Relaxed structures: Pm-3n Mo3Ge(110) on P63/mmc Cr2AlC(0001)

2 cells of Mo3Ge(110) on 10 of Cr2AlC(0001), with [001] along [1-100]; the film is strained by +1.2% and −0.8% in the plane and −0.2% along its normal. The learned potential PET-MAD placed the film on the substrate, for up to three pairs of terminations. DFT then relaxed up to 6 Å on each side of the interface, with the rest of the substrate held and the rest of the film rigid, and the same atoms of each slab alone.

The interface (20 Al, 20 C, 40 Cr, 16 Ge and 48 Mo atoms), relaxed in r2SCAN+rVV10:
144
Lattice="0 4.8917 0 -14.1211 0 0 0 0 38.4" pbc="T T F"
Al -11.302 1.637 6.625
Al -8.477 1.637 6.625
Al -5.653 1.637 6.625
Al -2.829 1.637 6.625
Al -0.005 1.637 6.625
Al -12.714 4.082 6.625
Al -9.89 4.082 6.625
Al -7.065 4.082 6.625
Al -4.241 4.082 6.625
Al -1.417 4.082 6.625
Cr -12.709 0.818 8.801
Cr -9.885 0.818 8.801
Cr -7.061 0.818 8.801
Cr -4.237 0.818 8.801
Cr -1.412 0.818 8.801
Cr -11.297 3.264 8.801
Cr -8.473 3.264 8.801
Cr -5.649 3.264 8.801
Cr -2.824 3.264 8.801
Cr 0 3.264 8.801
C -11.297 0.004 9.859
C -8.473 0.004 9.859
C -5.649 0.004 9.859
C -2.824 0.004 9.859
C 0 0.004 9.859
C -12.709 2.45 9.859
C -9.885 2.45 9.859
C -7.061 2.45 9.859
C -4.236 2.45 9.859
C -1.412 2.45 9.859
Cr -11.296 1.633 10.94
Cr -8.472 1.633 10.94
Cr -5.647 1.633 10.94
Cr -2.823 1.633 10.94
Cr 0.001 1.633 10.94
Cr -12.708 4.079 10.94
Cr -9.884 4.079 10.94
Cr -7.06 4.079 10.94
Cr -4.235 4.079 10.94
Cr -1.411 4.079 10.94
Al -9.912 0.833 12.925
Al -8.445 3.279 12.925
Al -12.8 0.811 13.014
Al -6.988 0.82 12.953
Al -11.368 3.266 12.953
Al -5.556 3.257 13.014
Al -4.173 0.796 13.076
Al -1.438 0.798 13.139
Al -2.797 3.244 13.139
Al -0.062 3.242 13.076
Cr -8.431 1.622 14.886
Cr -9.925 4.068 14.886
Cr -11.337 1.633 14.961
Cr -7.019 4.079 14.961
Cr -5.635 1.621 15.078
Cr -12.721 4.066 15.079
Cr -0.061 1.658 15.288
Cr -4.174 4.104 15.288
Cr -2.753 1.625 15.485
Cr -1.482 4.071 15.485
C -9.918 2.443 15.909
C -8.438 4.889 15.909
C -7.086 2.403 16.028
C -11.27 4.849 16.028
C -12.591 2.425 16.135
C -5.765 4.871 16.135
C -14.011 0.009 16.263
C -4.346 2.455 16.263
C -2.837 0.104 16.714
C -1.399 2.55 16.714
Cr -9.83 0.812 16.877
Cr -8.526 3.258 16.877
Cr -12.487 0.812 17.263
Cr -7.186 0.806 17.277
Cr -11.17 3.252 17.276
Cr -5.87 3.258 17.262
Cr -4.588 0.85 17.351
Cr -13.769 3.295 17.352
Cr -1.075 0.809 17.585
Cr -3.16 3.256 17.585
Mo -3.048 0.742 19.052
Mo -10.254 0.805 19.061
Mo -1.188 3.187 19.052
Mo -8.104 3.25 19.06
Mo -12.756 2.004 19.69
Mo -5.598 2.024 19.687
Mo -12.759 4.469 19.687
Mo -5.602 4.451 19.69
Mo -8.238 0.784 20.541
Mo -10.12 3.23 20.542
Mo -1.208 0.758 20.647
Mo -3.029 3.204 20.647
Ge -10.974 0.778 21.538
Ge -3.907 0.771 21.546
Ge -7.384 3.223 21.538
Ge -0.329 3.217 21.546
Mo -13.593 0.774 22.379
Mo -6.546 0.778 22.357
Mo -11.812 3.224 22.357
Mo -4.765 3.22 22.378
Mo -9.178 2.004 23.228
Mo -9.178 4.45 23.228
Mo -2.118 1.994 23.262
Mo -2.118 4.44 23.262
Mo -11.824 0.774 24.113
Mo -4.779 0.774 24.106
Mo -13.579 3.22 24.107
Mo -6.535 3.22 24.114
Ge -7.413 0.775 24.974
Ge -0.352 0.775 24.974
Ge -10.943 3.221 24.972
Ge -3.883 3.221 24.972
Mo -10.063 0.775 25.842
Mo -3.002 0.775 25.842
Mo -8.296 3.22 25.844
Mo -1.236 3.22 25.844
Mo -12.708 2 26.714
Mo -5.647 2 26.714
Mo -12.706 4.446 26.714
Mo -5.645 4.446 26.714
Mo -8.305 0.778 27.583
Mo -1.245 0.778 27.583
Mo -10.052 3.222 27.585
Mo -2.991 3.222 27.585
Ge -10.94 0.777 28.436
Ge -3.88 0.777 28.436
Ge -7.411 3.223 28.435
Ge -0.35 3.223 28.435
Mo -13.528 0.776 29.302
Mo -6.467 0.776 29.302
Mo -11.888 3.222 29.302
Mo -4.828 3.222 29.302
Mo -9.177 1.997 30.131
Mo -2.117 1.997 30.131
Mo -9.178 4.444 30.13
Mo -2.117 4.444 30.13
Mo -11.712 0.777 31.026
Mo -4.652 0.777 31.026
Mo -13.699 3.223 31.028
Mo -6.639 3.223 31.028
Ge -7.376 0.775 31.789
Ge -0.316 0.775 31.789
Ge -10.983 3.221 31.784
Ge -3.922 3.221 31.784

The strained slab of Pm-3n Mo3Ge(110) alone (16 Ge and 48 Mo atoms), relaxed in r2SCAN+rVV10:
64
Lattice="0 4.8917 0 -14.1211 0 0 0 0 25.92" pbc="T T F"
Mo -10.279 0.739 6.566
Mo -3.213 0.758 6.566
Mo -8.079 3.172 6.566
Mo -1.024 3.177 6.566
Mo -12.711 1.976 7.45
Mo -12.71 4.423 7.449
Mo -5.648 4.424 7.449
Mo -5.649 1.977 7.45
Mo -8.337 0.753 7.979
Mo -1.275 0.755 7.98
Mo -10.023 3.199 7.979
Mo -2.963 3.201 7.981
Ge -10.922 0.756 9.087
Ge -3.861 0.756 9.087
Ge -7.437 3.202 9.087
Ge -0.376 3.202 9.087
Mo -13.642 0.756 9.876
Mo -6.582 0.756 9.876
Mo -11.777 3.203 9.876
Mo -4.717 3.204 9.876
Mo -9.18 1.978 10.762
Mo -2.119 1.978 10.762
Mo -9.178 4.424 10.762
Mo -2.118 4.424 10.762
Mo -11.859 0.755 11.629
Mo -4.798 0.756 11.63
Mo -13.561 3.201 11.631
Mo -6.5 3.201 11.63
Ge -7.413 0.756 12.488
Ge -0.353 0.756 12.488
Ge -10.944 3.202 12.487
Ge -3.883 3.202 12.487
Mo -10.063 0.756 13.357
Mo -3.003 0.756 13.357
Mo -8.297 3.201 13.359
Mo -1.236 3.201 13.359
Mo -12.708 1.98 14.229
Mo -5.648 1.98 14.229
Mo -12.706 4.426 14.229
Mo -5.646 4.426 14.229
Mo -8.306 0.758 15.098
Mo -1.245 0.758 15.098
Mo -10.053 3.203 15.1
Mo -2.992 3.203 15.1
Ge -7.412 3.204 15.95
Ge -0.351 3.204 15.95
Ge -10.941 0.758 15.95
Ge -3.88 0.758 15.95
Mo -13.528 0.757 16.817
Mo -6.468 0.757 16.817
Mo -11.889 3.203 16.817
Mo -4.828 3.203 16.817
Mo -9.178 1.978 17.646
Mo -2.117 1.978 17.646
Mo -9.178 4.424 17.645
Mo -2.117 4.424 17.645
Mo -11.713 0.758 18.541
Mo -4.652 0.758 18.541
Mo -13.7 3.203 18.543
Mo -6.639 3.203 18.543
Ge -7.377 0.756 19.304
Ge -0.316 0.756 19.304
Ge -10.983 3.202 19.298
Ge -3.923 3.202 19.298

The interface (20 Al, 20 C, 40 Cr, 16 Ge and 48 Mo atoms), relaxed in r2SCAN+rVV10:
144
Lattice="0 4.8917 0 -14.1211 0 0 0 0 38.4" pbc="T T F"
Cr -14.119 1.631 6.653
Cr -11.295 1.631 6.653
Cr -8.47 1.631 6.653
Cr -5.646 1.631 6.653
Cr -2.822 1.631 6.653
Cr -12.707 4.077 6.653
Cr -9.883 4.077 6.653
Cr -7.058 4.077 6.653
Cr -4.234 4.077 6.653
Cr -1.41 4.077 6.653
C -14.12 0.001 7.664
C -11.295 0.001 7.664
C -8.471 0.001 7.664
C -5.647 0.001 7.664
C -2.823 0.001 7.664
C -12.707 2.447 7.664
C -9.883 2.447 7.664
C -7.059 2.447 7.664
C -4.235 2.447 7.664
C -1.411 2.447 7.664
Cr -12.705 0.817 8.758
Cr -9.881 0.817 8.758
Cr -7.057 0.817 8.758
Cr -4.232 0.817 8.758
Cr -1.408 0.817 8.758
Cr -14.117 3.262 8.758
Cr -11.293 3.262 8.758
Cr -8.469 3.262 8.758
Cr -5.645 3.262 8.758
Cr -2.82 3.262 8.758
Al -11.297 1.631 10.857
Al -8.473 1.631 10.857
Al -5.649 1.631 10.857
Al -2.824 1.631 10.857
Al 0 1.631 10.857
Al -12.709 4.076 10.857
Al -9.885 4.076 10.857
Al -7.061 4.076 10.857
Al -4.236 4.076 10.857
Al -1.412 4.076 10.857
Cr -7.093 0.79 12.792
Cr -5.611 3.236 12.792
Cr -4.167 0.793 12.862
Cr -8.538 3.24 12.861
Cr -9.946 0.825 12.96
Cr -2.759 3.27 12.96
Cr -1.347 0.82 13.069
Cr -11.358 3.266 13.069
Cr -12.736 0.83 13.15
Cr -14.09 3.275 13.15
C -7.059 2.407 13.791
C -5.646 4.851 13.792
C -8.483 0.012 13.906
C -4.221 2.457 13.906
C -2.837 0.001 14.041
C -9.867 2.448 14.04
C -11.291 0.001 14.167
C -1.414 2.446 14.167
C -0.003 0.008 14.286
C -12.701 2.454 14.286
Cr -5.66 1.574 14.793
Cr -7.046 4.019 14.797
Cr -8.366 1.619 14.993
Cr -4.339 4.064 14.994
Cr -2.917 1.651 15.064
Cr -9.787 4.098 15.063
Cr -11.178 1.647 15.222
Cr -1.526 4.093 15.222
Cr -0.045 1.649 15.337
Cr -12.658 4.096 15.338
Al -6.605 0.338 16.736
Al -6.088 2.783 16.735
Al -9.405 0.937 17.204
Al -1.968 0.94 17.205
Al -10.729 3.385 17.206
Al -3.292 3.385 17.204
Al -12.045 1.003 17.631
Al -0.65 3.449 17.629
Al -4.509 1.134 18.049
Al -8.185 3.579 18.047
Mo -0.175 1.086 18.958
Mo -7.325 1.2 18.976
Mo -12.52 3.531 18.958
Mo -5.369 3.646 18.976
Mo -9.925 2.325 19.77
Mo -2.741 2.34 19.759
Mo -9.953 4.785 19.758
Mo -2.768 4.771 19.77
Mo -12.505 1.115 20.584
Mo -5.478 1.166 20.635
Mo -7.215 3.612 20.634
Mo -0.19 3.561 20.585
Ge -8.135 1.131 21.493
Ge -1.019 1.109 21.499
Ge -11.674 3.555 21.499
Ge -4.558 3.577 21.493
Mo -10.762 1.108 22.353
Mo -3.684 1.121 22.356
Mo -9.009 3.567 22.356
Mo -1.931 3.554 22.354
Mo -13.407 2.333 23.219
Mo -6.346 2.349 23.223
Mo -13.407 4.779 23.219
Mo -6.346 4.795 23.223
Mo -9.003 1.114 24.082
Mo -1.94 1.111 24.086
Mo -10.753 3.557 24.087
Mo -3.69 3.56 24.083
Ge -11.641 1.115 24.959
Ge -4.58 1.115 24.959
Ge -8.111 3.561 24.958
Ge -1.05 3.561 24.958
Mo -7.23 1.115 25.828
Mo -0.17 1.115 25.828
Mo -12.524 3.56 25.83
Mo -5.464 3.56 25.83
Mo -9.875 2.34 26.7
Mo -2.815 2.34 26.7
Mo -9.873 4.786 26.699
Mo -2.813 4.786 26.699
Mo -12.533 1.118 27.569
Mo -5.473 1.118 27.569
Mo -7.219 3.562 27.571
Mo -0.159 3.562 27.571
Ge -8.108 1.118 28.421
Ge -1.047 1.118 28.421
Ge -11.639 3.563 28.42
Ge -4.579 3.563 28.42
Mo -10.695 1.117 29.287
Mo -3.635 1.117 29.287
Mo -9.056 3.562 29.288
Mo -1.995 3.562 29.288
Mo -13.405 2.337 30.117
Mo -6.345 2.337 30.117
Mo -13.406 4.784 30.116
Mo -6.345 4.784 30.116
Mo -8.88 1.117 31.011
Mo -1.819 1.117 31.011
Mo -10.867 3.563 31.013
Mo -3.806 3.563 31.013
Ge -11.604 1.115 31.775
Ge -4.543 1.115 31.775
Ge -8.15 3.561 31.769
Ge -1.09 3.561 31.769

The interface (20 Al, 20 C, 40 Cr, 16 Ge and 48 Mo atoms), relaxed in r2SCAN+rVV10:
144
Lattice="0 4.8917 0 -14.1211 0 0 0 0 40.32" pbc="T T F"
Al -11.302 1.637 7.322
Al -8.477 1.637 7.322
Al -5.653 1.637 7.322
Al -2.829 1.637 7.322
Al -0.005 1.637 7.322
Al -12.714 4.082 7.322
Al -9.89 4.082 7.322
Al -7.065 4.082 7.322
Al -4.241 4.082 7.322
Al -1.417 4.082 7.322
Cr -12.709 0.818 9.498
Cr -9.885 0.818 9.498
Cr -7.061 0.818 9.498
Cr -4.237 0.818 9.498
Cr -1.412 0.818 9.498
Cr -11.297 3.264 9.498
Cr -8.473 3.264 9.498
Cr -5.649 3.264 9.498
Cr -2.824 3.264 9.498
Cr 0 3.264 9.498
C -11.297 0.004 10.556
C -8.473 0.004 10.556
C -5.649 0.004 10.556
C -2.824 0.004 10.556
C 0 0.004 10.556
C -12.709 2.45 10.556
C -9.885 2.45 10.556
C -7.061 2.45 10.556
C -4.236 2.45 10.556
C -1.412 2.45 10.556
Cr -11.296 1.633 11.637
Cr -8.472 1.633 11.637
Cr -5.647 1.633 11.637
Cr -2.823 1.633 11.637
Cr 0.001 1.633 11.637
Cr -12.708 4.079 11.637
Cr -9.884 4.079 11.637
Cr -7.06 4.079 11.637
Cr -4.235 4.079 11.637
Cr -1.411 4.079 11.637
Al -12.687 0.792 13.712
Al -9.898 0.818 13.715
Al -7.036 0.836 13.716
Al -4.248 0.803 13.717
Al -1.419 0.832 13.702
Al -11.299 3.237 13.719
Al -14.099 3.263 13.705
Al -8.467 3.287 13.716
Al -5.632 3.255 13.722
Al -2.851 3.265 13.711
Cr -1.419 4.074 15.735
Cr -14.076 1.605 15.755
Cr -8.471 1.648 15.756
Cr -2.881 1.638 15.787
Cr -12.67 4.055 15.828
Cr -9.918 4.078 15.799
Cr -7.011 4.106 15.793
Cr -11.305 1.6 15.857
Cr -5.599 1.663 15.859
Cr -4.26 4.078 15.857
C -1.406 2.438 16.733
C -8.473 0.011 16.789
C -2.845 0.007 16.833
C -7.022 2.5 16.837
C -14.096 4.882 16.814
C -12.69 2.395 16.923
C -9.931 2.443 16.867
C -5.613 0.02 16.963
C -4.221 2.484 17.017
C -11.312 4.876 16.967
Cr -1.43 0.84 17.807
Cr -7.087 0.874 17.84
Cr -8.499 3.221 17.826
Cr -0.032 3.202 17.812
Cr -9.809 0.783 17.941
Cr -2.724 3.292 17.928
Cr -12.755 0.787 18.039
Cr -4.179 0.818 18.017
Cr -11.286 3.261 18.007
Cr -5.666 3.307 18.069
Ge -7.456 4.34 19.654
Ge -0.405 4.568 19.653
Mo -8.261 1.939 20.079
Mo -1.173 2.081 20.076
Mo -10.205 4.413 20.051
Mo -3.155 4.457 20.062
Mo -5.571 0.801 20.865
Mo -12.631 3.205 20.882
Mo -12.63 0.793 21.044
Mo -5.573 3.21 21.043
Mo -3.003 2.027 21.748
Mo -10.072 1.98 21.77
Mo -8.393 4.433 21.937
Mo -1.334 4.476 21.94
Ge -7.415 1.981 22.675
Ge -0.356 2.032 22.678
Ge -10.954 4.43 22.713
Ge -3.896 4.47 22.711
Mo -11.829 2.012 23.576
Mo -4.771 1.994 23.57
Mo -6.535 4.445 23.579
Mo -13.594 4.457 23.578
Mo -2.128 3.228 24.45
Mo -9.187 0.782 24.45
Mo -2.118 0.792 24.452
Mo -9.176 3.217 24.455
Mo -13.585 2.003 25.307
Mo -6.525 2.003 25.307
Mo -11.822 4.452 25.304
Mo -4.761 4.452 25.304
Ge -10.938 2.005 26.174
Ge -3.877 2.005 26.174
Ge -7.407 4.451 26.175
Ge -0.346 4.451 26.175
Mo -8.291 2.004 27.046
Mo -1.23 2.004 27.046
Mo -10.057 4.451 27.044
Mo -2.996 4.451 27.044
Mo -12.713 0.778 27.909
Mo -5.652 0.778 27.909
Mo -12.711 3.232 27.909
Mo -5.65 3.232 27.909
Mo -10.053 2.005 28.764
Mo -2.992 2.005 28.764
Mo -8.276 4.453 28.799
Mo -1.215 4.453 28.799
Ge -7.412 2.008 29.593
Ge -0.351 2.008 29.593
Ge -10.959 4.453 29.598
Ge -3.898 4.453 29.598
Mo -11.892 2.004 30.499
Mo -4.831 2.004 30.499
Mo -13.562 4.451 30.651
Mo -6.502 4.451 30.651
Mo -9.193 0.809 31.266
Mo -2.133 0.809 31.266
Mo -9.198 3.203 31.264
Mo -2.138 3.203 31.264
Mo -13.666 1.99 32.093
Mo -6.605 1.99 32.093
Mo -11.573 4.446 32.166
Mo -4.513 4.446 32.166
Ge -10.985 1.999 32.99
Ge -3.924 1.999 32.99

The strained slab of Pm-3n Mo3Ge(110) alone (16 Ge and 48 Mo atoms), relaxed in r2SCAN+rVV10:
64
Lattice="0 4.8917 0 -14.1211 0 0 0 0 26.88" pbc="T T F"
Ge -7.445 4.455 6.617
Ge -0.385 4.455 6.617
Mo -8.019 2.009 7.422
Mo -0.958 2.009 7.422
Mo -10.068 4.455 7.476
Mo -3.007 4.455 7.476
Mo -12.716 0.758 8.338
Mo -5.655 0.758 8.338
Mo -12.714 3.259 8.332
Mo -5.653 3.259 8.332
Mo -10.019 2.009 8.913
Mo -2.959 2.009 8.913
Mo -8.339 4.455 9.111
Mo -1.279 4.455 9.111
Ge -7.408 2.009 10.005
Ge -0.347 2.009 10.005
Ge -10.906 4.454 9.991
Ge -3.846 4.454 9.991
Mo -11.759 2.009 10.82
Mo -4.699 2.009 10.82
Mo -13.556 4.454 10.868
Mo -6.495 4.454 10.868
Mo -9.142 0.79 11.708
Mo -2.081 0.79 11.708
Mo -9.142 3.227 11.708
Mo -2.081 3.227 11.708
Mo -13.535 2.007 12.571
Mo -6.474 2.007 12.571
Mo -11.771 4.456 12.568
Mo -4.71 4.456 12.568
Ge -10.887 2.009 13.439
Ge -3.826 2.009 13.439
Ge -7.356 4.455 13.44
Ge -0.296 4.455 13.44
Mo -8.24 2.008 14.311
Mo -1.18 2.008 14.311
Mo -10.006 4.455 14.309
Mo -2.946 4.455 14.309
Mo -12.662 0.782 15.174
Mo -5.601 0.782 15.174
Mo -12.66 3.236 15.173
Mo -5.6 3.236 15.173
Mo -10.002 2.009 16.029
Mo -2.942 2.009 16.029
Mo -8.225 4.457 16.064
Mo -1.165 4.457 16.064
Ge -7.361 2.012 16.858
Ge -0.3 2.012 16.858
Ge -10.908 4.457 16.863
Ge -3.848 4.457 16.863
Mo -11.841 2.008 17.764
Mo -4.781 2.008 17.764
Mo -13.512 4.455 17.916
Mo -6.451 4.455 17.916
Mo -9.143 0.813 18.53
Mo -2.082 0.813 18.53
Mo -9.148 3.207 18.529
Mo -2.087 3.207 18.529
Mo -13.615 1.994 19.358
Mo -6.555 1.994 19.358
Mo -11.523 4.45 19.431
Mo -4.462 4.45 19.431
Ge -10.934 2.003 20.254
Ge -3.874 2.003 20.254
